Relaxed structures from a DFT study of these cases:
- WCl5 adsorbed on a full inhibitor layer of (dimethylamino)trimethylsilane (bound by SiMe3(NMe2) + H* → SiC3H9* + C2H7N; 2.7 per nm²) on amorphous Al2O3 with 7.2 OH per nm²
- the reaction O-[C3H9Si]* + WCl5 → O-WCl4* + [C3H9Si]Cl at a full inhibitor layer of (dimethylamino)trimethylsilane (bound by SiMe3(NMe2) + H* → SiC3H9* + C2H7N; 2.7 per nm²) on amorphous Al2O3 with 7.2 OH per nm²
- the reaction O-H* + WCl5 → O-WCl4* + HCl at a full inhibitor layer of (dimethylamino)trimethylsilane (bound by SiMe3(NMe2) + H* → SiC3H9* + C2H7N; 2.7 per nm²) on amorphous Al2O3 with 7.2 OH per nm²
- WCl5 adsorbed on a full inhibitor layer of (dimethylamino)trimethylsilane (bound by SiMe3(NMe2) + H* → SiC3H9* + C2H7N; 2.7 per nm²), less one molecule per cell, on amorphous Al2O3 with 7.2 OH per nm²
- the reaction O-H* + WCl5 → O-WCl4* + HCl at a full inhibitor layer of (dimethylamino)trimethylsilane (bound by SiMe3(NMe2) + H* → SiC3H9* + C2H7N; 2.7 per nm²), less one molecule per cell, on amorphous Al2O3 with 7.2 OH per nm²
- the reaction O-[C3H9Si]* + WCl5 → O-WCl4* + [C3H9Si]Cl at a full inhibitor layer of (dimethylamino)trimethylsilane (bound by SiMe3(NMe2) + H* → SiC3H9* + C2H7N; 2.7 per nm²), less one molecule per cell, on amorphous Al2O3 with 7.2 OH per nm²

They can include metastable forms and reference structures, such as a clean host or a free molecule. Learned potentials proposed many of the starting structures, and made any amorphous part.

A slab (Al36C9Cl4H37O61Si3W, net moment 1 μB), relaxed in r2SCAN+rVV10 with the first 52 atoms held:
151
Lattice="10.3634 0 0 -0.0736 10.699 0 0 0 30" pbc="T T F"
H 0.559 4.656 6
H 9.607 0.713 6.199
H 5.632 10.403 6.731
O 0.467 5.129 6.829
O 9.748 10.666 6.761
H 9.216 6.821 7.071
O 5.081 10.394 7.52
H 5.85 3.325 7.611
H 1.074 0.032 7.696
O 8.667 6.339 7.703
O 9.895 2.857 7.856
O 7.309 9.059 7.923
O 7.394 1.112 8.008
O 5.21 2.731 8.013
O 2.407 3.369 8.13
Al 9.449 4.684 8.081
Al 1.776 5.05 8.104
O 2.843 6.349 8.106
Al 8.641 10.293 8.097
O 1.708 0.529 8.281
Al 1.059 2.227 8.485
Al 5.694 1.061 8.626
O 7.882 4.029 8.639
O 9.609 8.793 8.656
Al 8.473 2.212 8.85
Al 5.698 9.097 8.78
Al 8.071 7.672 8.858
O 3.776 9.044 9.201
Al 3.864 3.176 9.336
O 0.419 4.942 9.326
O 9.387 0.712 9.424
Al 3.141 7.388 9.432
O 4.031 1.361 9.509
O 6.329 7.542 9.528
Al 2.936 10.63 9.5
O 5.972 10.427 9.972
Al 6.879 4.149 10.114
O 0.801 2.328 10.245
O 5.134 4.168 10.174
Al 10.305 8.272 10.16
O 1.593 7.613 10.329
O 9.011 7.104 10.36
O 7.605 2.534 10.503
O 2.728 4.054 10.619
Al 0.226 0.58 10.739
O 4.096 6.629 10.674
Al 0.954 4.024 10.781
O 1.936 10.629 10.955
O 7.274 5.504 11.122
Al 5.875 6.843 11.183
O 9.971 9.604 11.252
Al 4.009 4.947 11.604
Al 5.896 10.131 11.64
Al 8.881 5.92 11.702
O 10.05 4.537 11.935
Al 8.022 1.819 12.086
Al 2.001 7.302 12.087
O 9.735 1.298 12.227
O 6.386 8.445 12.172
O 4.411 10.543 12.507
O 6.905 0.55 12.584
O 2.491 5.681 12.56
O 5.234 5.99 12.623
O 0.268 7.48 12.693
Al 2.568 10.41 12.711
O 4.537 3.578 12.754
Al 10.115 9.172 12.909
O 2.724 8.564 13.082
O 7.671 3.146 13.155
O 2.317 1.443 13.278
O 8.64 5.986 13.493
O 0.865 10.27 13.603
Al 0.366 1.251 13.745
Al 3.557 2.53 13.757
Al 6.055 3.356 13.764
Al 9.645 4.31 13.792
Al 7.029 8.461 13.844
O 8.782 8.88 14.028
Al 5.408 0.225 14.057
Al 2.299 5.412 14.3
Al 5.168 6.143 14.333
O 0.231 2.878 14.394
Al 10.036 6.945 14.416
O 5.122 1.913 14.465
O 0.588 5.445 14.471
O 2.628 3.719 14.705
H 1.672 3.352 14.764
O 6.507 7.149 14.843
O 6.647 9.95 14.795
O 6.043 4.705 14.885
O 3.527 6.591 14.878
O 3.875 10.022 14.884
Al 2.851 8.365 14.992
O 9.289 0.927 15.085
O 1.009 7.99 15.165
O 8.684 4.161 15.327
Al 7.632 5.611 15.328
Al 8.355 10.146 15.4
O 8.957 6.794 15.839
H 3.773 10.283 15.813
Al 9.342 2.6 15.894
H 2.101 1.314 16.055
H 0.901 8.086 16.125
H 8.726 7.614 16.324
H 3.561 2.09 16.712
H 1.284 5.113 16.714
O 2.873 8.619 16.743
O 8.626 9.256 16.842
C 2.584 1.678 16.969
O 7.711 2.37 17.022
H 5.969 9.311 17.094
H 2.984 4.838 17.206
H 5.077 0.085 17.309
O 10.325 2.674 17.293
C 1.939 4.707 17.49
H 2.75 0.805 17.602
Cl 7.081 5.453 17.634
C 5.259 9.813 17.751
Si 1.467 2.929 17.851
H 4.61 6.409 17.939
H 0.91 7.676 17.919
Si 3.761 8.751 18.115
H 9.864 6.623 18.163
H 0.626 10.654 18.321
H 1.765 5.316 18.378
Si 9.171 9.024 18.406
W 7.261 3.155 18.509
C -0.029 7.558 18.467
Cl 5.009 3.322 18.731
C 4.247 7.064 18.73
H 5.771 10.049 18.681
H 9.562 0.75 18.781
C 10.08 10.547 18.915
H 7.107 7.86 19.125
H 3.383 6.577 19.187
H 5.024 7.128 19.495
H 0.259 7.44 19.517
H 2.647 10.603 19.455
C 7.802 8.565 19.581
C 2.885 9.545 19.563
C 1.603 2.692 19.697
H 1.973 9.019 19.844
Cl 8.743 4.146 19.936
Cl 7.186 1.397 19.979
H 2.647 2.535 19.981
H 7.238 9.413 19.961
H 0.009 10.49 19.966
H 1.028 1.841 20.058
H 1.252 3.58 20.227
H 8.257 8.059 20.438
H 3.577 9.463 20.408

A slab (Al36C9Cl5H38O61Si3W, net moment 1 μB), relaxed in r2SCAN+rVV10 with the first 52 atoms held:
153
Lattice="10.3634 0 0 -0.0736 10.699 0 0 0 30" pbc="T T F"
H 0.559 4.656 6
H 9.607 0.713 6.199
H 5.632 10.403 6.731
O 0.467 5.129 6.829
O 9.748 10.666 6.761
H 9.216 6.821 7.071
O 5.081 10.394 7.52
H 5.85 3.325 7.611
H 1.074 0.032 7.696
O 8.667 6.339 7.703
O 9.895 2.857 7.856
O 7.309 9.059 7.923
O 7.394 1.112 8.008
O 5.21 2.731 8.013
O 2.407 3.369 8.13
Al 9.449 4.684 8.081
Al 1.776 5.05 8.104
O 2.843 6.349 8.106
Al 8.641 10.293 8.097
O 1.708 0.529 8.281
Al 1.059 2.227 8.485
Al 5.694 1.061 8.626
O 7.882 4.029 8.639
O 9.609 8.793 8.656
Al 8.473 2.212 8.85
Al 5.698 9.097 8.78
Al 8.071 7.672 8.858
O 3.776 9.044 9.201
Al 3.864 3.176 9.336
O 0.419 4.942 9.326
O 9.387 0.712 9.424
Al 3.141 7.388 9.432
O 4.031 1.361 9.509
O 6.329 7.542 9.528
Al 2.936 10.63 9.5
O 5.972 10.427 9.972
Al 6.879 4.149 10.114
O 0.801 2.328 10.245
O 5.134 4.168 10.174
Al 10.305 8.272 10.16
O 1.593 7.613 10.329
O 9.011 7.104 10.36
O 7.605 2.534 10.503
O 2.728 4.054 10.619
Al 0.226 0.58 10.739
O 4.096 6.629 10.674
Al 0.954 4.024 10.781
O 1.936 10.629 10.955
O 7.274 5.504 11.122
Al 5.875 6.843 11.183
O 9.971 9.604 11.252
Al 4.009 4.947 11.604
Al 5.879 10.103 11.636
Al 8.886 5.927 11.714
O 10.073 4.545 11.963
Al 7.998 1.798 12.086
Al 2.003 7.297 12.079
O 9.726 1.307 12.225
O 6.365 8.435 12.185
O 4.383 10.549 12.481
O 6.876 0.527 12.587
O 2.481 5.669 12.559
O 5.232 5.972 12.618
O 0.295 7.459 12.676
Al 2.552 10.402 12.701
O 4.496 3.591 12.778
Al 10.098 9.155 12.902
O 2.757 8.542 13.074
O 7.587 3.067 13.192
O 2.271 1.461 13.288
O 8.639 5.95 13.509
O 0.892 10.241 13.545
Al 0.374 1.221 13.744
Al 3.497 2.556 13.76
Al 6 3.343 13.806
Al 9.716 4.374 13.832
Al 7.074 8.479 13.861
Al 5.366 0.242 14.017
O 8.816 8.658 13.958
Al 2.271 5.442 14.29
Al 5.156 6.15 14.322
O 0.182 2.869 14.443
Al 9.959 7.051 14.424
O 5.028 1.912 14.484
O 0.572 5.523 14.55
O 2.585 3.748 14.749
H 1.636 3.377 14.815
O 6.513 7.133 14.814
O 6.576 9.94 14.78
O 6.008 4.71 14.928
O 3.515 6.586 14.88
O 3.808 10.071 14.862
O 9.428 0.808 15.016
Al 2.845 8.371 14.96
O 1.011 8.035 15.185
O 8.632 4.155 15.281
Al 7.627 5.622 15.264
Al 9.051 2.493 15.669
Al 7.997 10.585 15.685
H 3.698 10.319 15.792
O 8.909 6.797 15.893
O 7.457 1.561 16.126
H 0.907 8.132 16.142
H 8.601 7.606 16.339
H 1.596 2.451 16.71
O 2.965 8.594 16.718
H 3.338 2.12 16.803
H 6.901 1.818 16.872
O 8.362 9.441 16.919
H 6.194 8.255 17.238
H 3.42 5.382 17.343
H 5.28 6.745 17.261
C 2.411 2.182 17.381
H 0.949 10.074 17.439
O 9.403 2.746 17.471
H 4.971 0.214 17.576
H 4.743 4.276 17.725
H 2.19 1.208 17.802
Cl 7.404 5.038 17.795
C 5.462 7.673 17.801
H 0.299 7.329 17.918
H 0.076 0.764 17.988
C 3.849 4.757 18.13
Si 3.897 8.646 18.054
C 0.287 10.442 18.229
Si 9.18 9.315 18.354
C 4.473 10.393 18.443
H 9.096 6.834 18.551
C 9.861 7.606 18.606
Si 2.652 3.474 18.692
Cl 0.842 4.653 18.839
H 5.921 7.398 18.753
H 3.771 0.327 18.874
H 4.169 5.408 18.944
W 8.809 3.422 19.006
Cl 6.815 2.296 19.227
H 5.28 10.321 19.179
H 0.86 10.467 19.159
H 2.498 7.058 19.377
C 2.958 8.033 19.547
H 10.287 7.572 19.613
H 2.159 8.722 19.828
C 8.071 9.649 19.808
H 7.584 10.622 19.78
H 7.303 8.875 19.872
H 4.032 2.417 20.391
C 3.012 2.812 20.38
H 3.632 7.943 20.403
Cl 9.835 1.979 20.473
H 2.326 2.015 20.665
Cl 8.578 4.962 20.728
H 8.66 9.604 20.728
H 2.951 3.604 21.128

A slab (Al36C6Cl4H29O61Si2W, net moment 1 μB), relaxed in r2SCAN+rVV10 with the first 52 atoms held:
139
Lattice="10.3634 0 0 -0.0736 10.699 0 0 0 30" pbc="T T F"
H 0.559 4.656 6
H 9.607 0.713 6.199
H 5.632 10.403 6.731
O 0.467 5.129 6.829
O 9.748 10.666 6.761
H 9.216 6.821 7.071
O 5.081 10.394 7.52
H 5.85 3.325 7.611
H 1.074 0.032 7.696
O 8.667 6.339 7.703
O 9.895 2.857 7.856
O 7.309 9.059 7.923
O 7.394 1.112 8.008
O 5.21 2.731 8.013
O 2.407 3.369 8.13
Al 9.449 4.684 8.081
Al 1.776 5.05 8.104
O 2.843 6.349 8.106
Al 8.641 10.293 8.097
O 1.708 0.529 8.281
Al 1.059 2.227 8.485
Al 5.694 1.061 8.626
O 7.882 4.029 8.639
O 9.609 8.793 8.656
Al 8.473 2.212 8.85
Al 5.698 9.097 8.78
Al 8.071 7.672 8.858
O 3.776 9.044 9.201
Al 3.864 3.176 9.336
O 0.419 4.942 9.326
O 9.387 0.712 9.424
Al 3.141 7.388 9.432
O 4.031 1.361 9.509
O 6.329 7.542 9.528
Al 2.936 10.63 9.5
O 5.972 10.427 9.972
Al 6.879 4.149 10.114
O 0.801 2.328 10.245
O 5.134 4.168 10.174
Al 10.305 8.272 10.16
O 1.593 7.613 10.329
O 9.011 7.104 10.36
O 7.605 2.534 10.503
O 2.728 4.054 10.619
Al 0.226 0.58 10.739
O 4.096 6.629 10.674
Al 0.954 4.024 10.781
O 1.936 10.629 10.955
O 7.274 5.504 11.122
Al 5.875 6.843 11.183
O 9.971 9.604 11.252
Al 4.009 4.947 11.604
Al 5.871 10.116 11.637
Al 8.892 5.924 11.698
O 10.072 4.551 11.962
Al 8 1.8 12.09
Al 2.006 7.288 12.088
O 9.728 1.315 12.208
O 6.365 8.449 12.175
O 4.383 10.554 12.497
O 6.882 0.524 12.589
O 2.473 5.652 12.568
O 5.236 5.965 12.608
O 0.302 7.456 12.689
Al 2.551 10.399 12.706
O 4.479 3.602 12.807
Al 10.104 9.153 12.9
O 2.761 8.536 13.084
O 7.584 3.069 13.203
O 2.271 1.463 13.294
O 8.637 5.95 13.494
O 0.893 10.242 13.539
Al 0.375 1.229 13.724
Al 3.492 2.552 13.793
Al 5.993 3.339 13.819
Al 9.722 4.382 13.838
Al 7.079 8.52 13.843
Al 5.365 0.237 14.042
O 8.825 8.639 13.954
Al 2.264 5.414 14.306
Al 5.135 6.155 14.309
O 0.165 2.883 14.416
O 5.036 1.911 14.491
Al 9.974 7.07 14.457
O 0.564 5.531 14.561
O 2.582 3.725 14.809
O 6.498 7.155 14.75
O 6.604 9.96 14.801
O 9.412 0.826 14.943
H 1.642 3.36 14.902
O 6.024 4.733 14.918
O 3.507 6.56 14.864
O 3.819 10.062 14.883
Al 2.865 8.347 14.975
Al 7.627 5.661 15.074
O 1.023 8.039 15.223
O 8.606 4.188 15.309
Al 9.058 2.505 15.63
Al 8.04 10.603 15.699
H 3.765 10.28 15.827
O 8.844 6.771 15.899
O 7.524 1.568 16.195
H 0.926 8.072 16.188
H 8.567 7.599 16.337
O 3.097 8.476 16.717
O 8.571 9.456 16.866
H 7.077 1.808 17.024
H 6.234 7.687 17.134
H 1.308 10.245 17.207
H 5.464 10.516 17.196
O 9.672 2.761 17.343
H 0.418 0.955 17.658
H 5.159 6.365 17.651
C 5.509 7.376 17.888
H 1.077 7.768 17.945
H 9.881 6.937 17.994
Si 4.091 8.59 18.006
C 0.625 10.651 17.96
H 4.112 0.404 18.08
C 4.812 10.327 18.055
Si 9.579 9.441 18.191
C 0.069 7.791 18.371
H 6.03 7.317 18.846
H 1.265 0.038 18.891
W 9.357 3.417 18.94
H 5.43 10.468 18.946
Cl 7.196 2.415 19.127
Cl 0.999 4.563 19.122
Cl 8.219 5.373 19.16
H 0.219 7.607 19.439
C 3.209 8.27 19.616
H 2.806 7.255 19.663
C 8.542 9.711 19.71
H 7.975 10.641 19.689
H 7.835 8.881 19.803
H 2.388 8.964 19.799
H 3.924 8.379 20.436
H 9.162 9.717 20.609
Cl 9.991 2.146 20.705

A slab (Al36C6Cl5H30O61Si2W, net moment 1 μB), relaxed in r2SCAN+rVV10 with the first 52 atoms held:
141
Lattice="10.3634 0 0 -0.0736 10.699 0 0 0 30" pbc="T T F"
H 0.559 4.656 6
H 9.607 0.713 6.199
H 5.632 10.403 6.731
O 0.467 5.129 6.829
O 9.748 10.666 6.761
H 9.216 6.821 7.071
O 5.081 10.394 7.52
H 5.85 3.325 7.611
H 1.074 0.032 7.696
O 8.667 6.339 7.703
O 9.895 2.857 7.856
O 7.309 9.059 7.923
O 7.394 1.112 8.008
O 5.21 2.731 8.013
O 2.407 3.369 8.13
Al 9.449 4.684 8.081
Al 1.776 5.05 8.104
O 2.843 6.349 8.106
Al 8.641 10.293 8.097
O 1.708 0.529 8.281
Al 1.059 2.227 8.485
Al 5.694 1.061 8.626
O 7.882 4.029 8.639
O 9.609 8.793 8.656
Al 8.473 2.212 8.85
Al 5.698 9.097 8.78
Al 8.071 7.672 8.858
O 3.776 9.044 9.201
Al 3.864 3.176 9.336
O 0.419 4.942 9.326
O 9.387 0.712 9.424
Al 3.141 7.388 9.432
O 4.031 1.361 9.509
O 6.329 7.542 9.528
Al 2.936 10.63 9.5
O 5.972 10.427 9.972
Al 6.879 4.149 10.114
O 0.801 2.328 10.245
O 5.134 4.168 10.174
Al 10.305 8.272 10.16
O 1.593 7.613 10.329
O 9.011 7.104 10.36
O 7.605 2.534 10.503
O 2.728 4.054 10.619
Al 0.226 0.58 10.739
O 4.096 6.629 10.674
Al 0.954 4.024 10.781
O 1.936 10.629 10.955
O 7.274 5.504 11.122
Al 5.875 6.843 11.183
O 9.971 9.604 11.252
Al 4.009 4.947 11.604
Al 8.889 5.923 11.694
Al 5.896 10.138 11.664
O 10.078 4.563 11.957
Al 8.032 1.804 12.079
Al 1.999 7.286 12.094
O 9.769 1.342 12.194
O 6.347 8.44 12.17
O 7.03 0.463 12.519
O 2.479 5.652 12.566
O 5.224 5.952 12.604
O 4.396 10.506 12.62
O 0.297 7.466 12.686
Al 2.524 10.385 12.691
O 4.489 3.578 12.825
Al 10.085 9.158 12.897
O 2.748 8.529 13.127
O 7.575 3.077 13.175
O 2.31 1.416 13.323
O 8.651 5.951 13.494
O 0.876 10.244 13.541
Al 0.377 1.247 13.716
Al 3.496 2.543 13.815
Al 6.004 3.294 13.835
Al 9.739 4.386 13.829
Al 7.072 8.535 13.827
O 8.818 8.641 13.961
Al 5.209 0.137 14.225
Al 2.269 5.373 14.294
Al 5.145 6.131 14.304
O 0.251 2.92 14.357
O 5.016 1.861 14.538
O 0.581 5.577 14.548
Al 9.949 7.08 14.455
O 6.518 7.131 14.695
H 1.589 3.335 14.827
O 2.571 3.705 14.809
O 6.583 9.983 14.79
O 9.408 0.892 14.916
O 6.032 4.71 14.924
O 3.498 6.546 14.874
Al 2.824 8.279 15.006
Al 7.643 5.64 15.064
O 3.801 9.865 15.164
O 8.648 4.182 15.301
O 0.974 8.107 15.259
Al 8.02 10.689 15.65
Al 9.214 2.547 15.761
O 8.843 6.767 15.919
H 0.636 8.72 15.929
H 3.822 10.123 16.118
O 7.58 1.629 16.263
H 8.552 7.593 16.352
O 8.563 9.521 16.791
O 2.954 8.058 16.946
H 7.039 1.836 17.028
H 0.466 5.737 17.066
H 2.328 7.341 17.148
O 10.108 2.666 17.216
H 1.978 4.821 17.341
Cl 5.996 8.131 17.342
H 0.563 0.6 17.492
H 1.185 9.661 17.612
C 1.048 5.174 17.798
C 0.525 10.387 18.093
Cl 4.003 10.599 18.181
H 8.222 4.913 18.318
Si 9.162 9.732 18.326
Si 0.035 3.721 18.425
H 1.312 5.826 18.637
H 9.684 7.324 18.647
W 4.144 8.265 18.666
H 8.405 1.291 18.897
Cl 4.279 5.964 18.864
H 1.008 10.644 19.037
C 8.781 4.383 19.096
H 7.136 0.07 19.175
C 9.117 8.085 19.188
C 8.206 0.28 19.258
H 8.091 7.728 19.297
H 1.926 2.448 19.399
H 8.145 3.585 19.487
C 0.993 2.872 19.779
Cl 2.177 8.243 19.843
H 8.947 5.094 19.91
H 0.417 2.06 20.228
H 9.549 8.163 20.188
H 8.451 0.262 20.324
Cl 5.367 8.709 20.537
H 1.248 3.578 20.573

A slab (Al36C6Cl5H30O61Si2W, net moment 1 μB), relaxed in r2SCAN+rVV10 with the first 52 atoms held:
141
Lattice="10.3634 0 0 -0.0736 10.699 0 0 0 30" pbc="T T F"
H 0.559 4.656 6
H 9.607 0.713 6.199
H 5.632 10.403 6.731
O 0.467 5.129 6.829
O 9.748 10.666 6.761
H 9.216 6.821 7.071
O 5.081 10.394 7.52
H 5.85 3.325 7.611
H 1.074 0.032 7.696
O 8.667 6.339 7.703
O 9.895 2.857 7.856
O 7.309 9.059 7.923
O 7.394 1.112 8.008
O 5.21 2.731 8.013
O 2.407 3.369 8.13
Al 9.449 4.684 8.081
Al 1.776 5.05 8.104
O 2.843 6.349 8.106
Al 8.641 10.293 8.097
O 1.708 0.529 8.281
Al 1.059 2.227 8.485
Al 5.694 1.061 8.626
O 7.882 4.029 8.639
O 9.609 8.793 8.656
Al 8.473 2.212 8.85
Al 5.698 9.097 8.78
Al 8.071 7.672 8.858
O 3.776 9.044 9.201
Al 3.864 3.176 9.336
O 0.419 4.942 9.326
O 9.387 0.712 9.424
Al 3.141 7.388 9.432
O 4.031 1.361 9.509
O 6.329 7.542 9.528
Al 2.936 10.63 9.5
O 5.972 10.427 9.972
Al 6.879 4.149 10.114
O 0.801 2.328 10.245
O 5.134 4.168 10.174
Al 10.305 8.272 10.16
O 1.593 7.613 10.329
O 9.011 7.104 10.36
O 7.605 2.534 10.503
O 2.728 4.054 10.619
Al 0.226 0.58 10.739
O 4.096 6.629 10.674
Al 0.954 4.024 10.781
O 1.936 10.629 10.955
O 7.274 5.504 11.122
Al 5.875 6.843 11.183
O 9.971 9.604 11.252
Al 4.009 4.947 11.604
Al 8.889 5.923 11.694
Al 5.898 10.138 11.665
O 10.078 4.563 11.957
Al 8.035 1.802 12.077
Al 1.998 7.287 12.094
O 9.773 1.344 12.194
O 6.347 8.438 12.169
O 7.044 0.453 12.513
O 2.478 5.652 12.566
O 5.223 5.951 12.604
O 4.399 10.508 12.623
O 0.297 7.468 12.688
Al 2.525 10.385 12.691
O 4.489 3.577 12.825
Al 10.083 9.16 12.897
O 2.748 8.529 13.129
O 7.572 3.072 13.175
O 2.31 1.416 13.322
O 8.651 5.952 13.493
O 0.876 10.244 13.54
Al 0.379 1.247 13.715
Al 3.496 2.543 13.815
Al 6.003 3.292 13.836
Al 9.742 4.387 13.829
Al 7.07 8.535 13.825
O 8.817 8.643 13.962
Al 5.2 0.133 14.234
Al 2.27 5.373 14.293
Al 5.145 6.131 14.304
O 0.252 2.92 14.357
O 5.014 1.859 14.539
O 0.582 5.578 14.549
Al 9.949 7.082 14.455
O 6.517 7.132 14.695
H 1.589 3.335 14.827
O 2.571 3.705 14.808
O 6.579 9.983 14.787
O 9.407 0.892 14.913
O 6.032 4.71 14.923
O 3.497 6.545 14.874
Al 2.822 8.278 15.007
Al 7.643 5.64 15.063
O 3.794 9.867 15.17
O 8.648 4.182 15.298
O 0.972 8.108 15.26
Al 8.019 10.687 15.644
Al 9.21 2.546 15.757
O 8.843 6.767 15.92
H 0.635 8.715 15.937
H 3.812 10.126 16.124
O 7.575 1.628 16.254
H 8.55 7.593 16.35
O 8.562 9.522 16.788
O 2.951 8.053 16.948
H 7.035 1.835 17.02
H 0.469 5.74 17.072
H 2.338 7.324 17.144
O 10.096 2.667 17.217
Cl 5.989 8.139 17.339
H 1.969 4.807 17.359
H 0.557 0.606 17.512
H 1.177 9.667 17.625
C 1.039 5.17 17.809
C 0.514 10.39 18.107
Cl 3.992 10.601 18.181
H 8.204 4.939 18.284
Si 9.151 9.733 18.327
Si 0.006 3.726 18.425
H 1.303 5.819 18.65
H 9.68 7.326 18.649
W 4.14 8.266 18.668
H 8.39 1.29 18.899
Cl 4.281 5.965 18.865
C 8.743 4.395 19.067
H 0.992 10.64 19.056
H 7.117 0.069 19.158
C 9.106 8.085 19.187
C 8.186 0.278 19.254
H 8.081 7.722 19.288
H 1.868 2.438 19.433
H 8.092 3.596 19.433
C 0.936 2.876 19.799
Cl 2.174 8.243 19.849
H 8.894 5.093 19.894
H 0.345 2.073 20.246
H 9.53 8.163 20.191
H 8.419 0.254 20.322
Cl 5.365 8.707 20.536
H 1.189 3.583 20.593

A slab (Al36C6Cl5H30O61Si2W, net moment 1 μB), relaxed in r2SCAN+rVV10 with the first 52 atoms held:
141
Lattice="10.3634 0 0 -0.0736 10.699 0 0 0 30" pbc="T T F"
H 0.559 4.656 6
H 9.607 0.713 6.199
H 5.632 10.403 6.731
O 0.467 5.129 6.829
O 9.748 10.666 6.761
H 9.216 6.821 7.071
O 5.081 10.394 7.52
H 5.85 3.325 7.611
H 1.074 0.032 7.696
O 8.667 6.339 7.703
O 9.895 2.857 7.856
O 7.309 9.059 7.923
O 7.394 1.112 8.008
O 5.21 2.731 8.013
O 2.407 3.369 8.13
Al 9.449 4.684 8.081
Al 1.776 5.05 8.104
O 2.843 6.349 8.106
Al 8.641 10.293 8.097
O 1.708 0.529 8.281
Al 1.059 2.227 8.485
Al 5.694 1.061 8.626
O 7.882 4.029 8.639
O 9.609 8.793 8.656
Al 8.473 2.212 8.85
Al 5.698 9.097 8.78
Al 8.071 7.672 8.858
O 3.776 9.044 9.201
Al 3.864 3.176 9.336
O 0.419 4.942 9.326
O 9.387 0.712 9.424
Al 3.141 7.388 9.432
O 4.031 1.361 9.509
O 6.329 7.542 9.528
Al 2.936 10.63 9.5
O 5.972 10.427 9.972
Al 6.879 4.149 10.114
O 0.801 2.328 10.245
O 5.134 4.168 10.174
Al 10.305 8.272 10.16
O 1.593 7.613 10.329
O 9.011 7.104 10.36
O 7.605 2.534 10.503
O 2.728 4.054 10.619
Al 0.226 0.58 10.739
O 4.096 6.629 10.674
Al 0.954 4.024 10.781
O 1.936 10.629 10.955
O 7.274 5.504 11.122
Al 5.875 6.843 11.183
O 9.971 9.604 11.252
Al 4.009 4.947 11.604
Al 8.889 5.922 11.694
Al 5.896 10.138 11.664
O 10.079 4.563 11.957
Al 8.031 1.803 12.079
Al 1.999 7.287 12.094
O 9.769 1.342 12.194
O 6.348 8.439 12.17
O 7.028 0.462 12.52
O 2.479 5.652 12.566
O 5.224 5.952 12.604
O 4.396 10.507 12.618
O 0.297 7.467 12.688
Al 2.524 10.386 12.691
O 4.488 3.579 12.825
Al 10.085 9.159 12.897
O 2.748 8.53 13.128
O 7.572 3.076 13.174
O 2.309 1.418 13.32
O 8.652 5.952 13.494
O 0.876 10.245 13.54
Al 0.377 1.248 13.714
Al 3.496 2.543 13.814
Al 6.003 3.294 13.835
Al 9.743 4.388 13.83
Al 7.072 8.535 13.826
O 8.818 8.642 13.962
Al 5.209 0.138 14.224
Al 2.27 5.374 14.293
Al 5.146 6.132 14.304
O 0.25 2.92 14.356
O 5.015 1.861 14.536
O 0.582 5.578 14.55
Al 9.95 7.082 14.455
O 6.518 7.132 14.696
H 1.594 3.336 14.833
O 2.573 3.706 14.809
O 6.582 9.983 14.788
O 9.406 0.892 14.913
O 6.032 4.711 14.924
O 3.498 6.547 14.873
Al 2.825 8.281 15.006
Al 7.644 5.64 15.062
O 3.8 9.87 15.162
O 8.649 4.182 15.299
O 0.974 8.11 15.258
Al 8.02 10.689 15.648
Al 9.211 2.546 15.757
O 8.844 6.767 15.92
H 0.636 8.716 15.934
H 3.819 10.131 16.115
O 7.576 1.629 16.257
H 8.552 7.593 16.35
O 8.563 9.522 16.79
O 2.954 8.06 16.945
H 7.037 1.836 17.024
H 0.478 5.73 17.077
H 2.341 7.332 17.144
O 10.1 2.664 17.216
Cl 5.99 8.147 17.342
H 1.979 4.801 17.369
H 0.557 0.601 17.506
H 1.18 9.663 17.625
C 1.047 5.161 17.816
C 0.516 10.387 18.105
Cl 4.01 10.608 18.177
H 8.215 4.936 18.309
Si 9.153 9.729 18.328
Si 0.016 3.715 18.429
H 9.679 7.321 18.641
H 1.307 5.811 18.657
W 4.141 8.273 18.669
H 8.389 1.285 18.902
Cl 4.291 5.973 18.868
C 8.756 4.383 19.083
H 0.994 10.643 19.052
H 7.124 0.06 19.175
C 9.109 8.079 19.184
C 8.192 0.273 19.261
H 8.084 7.718 19.29
H 1.882 2.427 19.434
H 8.106 3.582 19.444
C 0.946 2.859 19.799
Cl 2.181 8.263 19.849
H 8.915 5.071 19.916
H 0.356 2.052 20.239
H 9.537 8.153 20.187
H 8.435 0.252 20.327
Cl 5.361 8.706 20.55
H 1.195 3.563 20.597
